Relaxed crystal structures

LaIrO (Cmcm), relaxed in r2SCAN:
{"group": "Cmcm", "cell": {"a": 4.185, "b": 13.134, "c": 4.318}, "sites": [["La", "4c", 0, 0.1618, 0.25], ["Ir", "4c", 0, 0.468, 0.25], ["O", "4c", 0, 0.7513, 0.25]]}

LaPtO (Cmcm), relaxed in r2SCAN:
{"group": "Cmcm", "cell": {"a": 4.1, "b": 12.781, "c": 4.554}, "sites": [["La", "4c", 0, 0.162, 0.25], ["Pt", "4c", 0, 0.4678, 0.25], ["O", "4c", 0, 0.7551, 0.25]]}

La2Ir2O (Fd-3m), relaxed in r2SCAN:
{"group": "Fd-3m", "origin": 2, "cell": {"a": 13.115}, "sites": [["La", "48f", 0.3227, 0.125, 0.125], ["Ir", "32e", 0.3026, 0.3026, 0.3026], ["Ir", "16d", 0.5, 0.5, 0.5], ["O", "16c", 0, 0, 0], ["O", "8a", 0.125, 0.125, 0.125]]}

La2Re2O (Fd-3m), relaxed in r2SCAN:
{"group": "Fd-3m", "origin": 2, "cell": {"a": 13.266}, "sites": [["La", "48f", 0.3165, 0.125, 0.125], ["Re", "32e", 0.3049, 0.3049, 0.3049], ["Re", "16d", 0.5, 0.5, 0.5], ["O", "16c", 0, 0, 0], ["O", "8a", 0.125, 0.125, 0.125]]}

La2ON (P4/mmm), relaxed in r2SCAN:
{"group": "P4/mmm", "cell": {"a": 3.701, "c": 5.196}, "sites": [["La", "1a", 0, 0, 0], ["La", "1d", 0.5, 0.5, 0.5], ["O", "1b", 0, 0, 0.5], ["N", "1c", 0.5, 0.5, 0]]}

La2Th3O (C2/m), relaxed in r2SCAN:
{"group": "C2/m", "cell": {"a": 11.55, "b": 5.031, "c": 8.222, "beta": 133.74}, "sites": [["Th", "2a", 0, 0, 0], ["Th", "4i", 0.3939, 0, 0.1811], ["La", "4i", 0.2063, 0, 0.6056], ["O", "2b", 0, 0.5, 0]]}

La2Al2O (Fd-3m), relaxed in r2SCAN:
{"group": "Fd-3m", "origin": 2, "cell": {"a": 13.569}, "sites": [["La", "48f", 0.3149, 0.125, 0.125], ["Al", "32e", 0.3002, 0.3002, 0.3002], ["Al", "16d", 0.5, 0.5, 0.5], ["O", "16c", 0, 0, 0], ["O", "8a", 0.125, 0.125, 0.125]]}
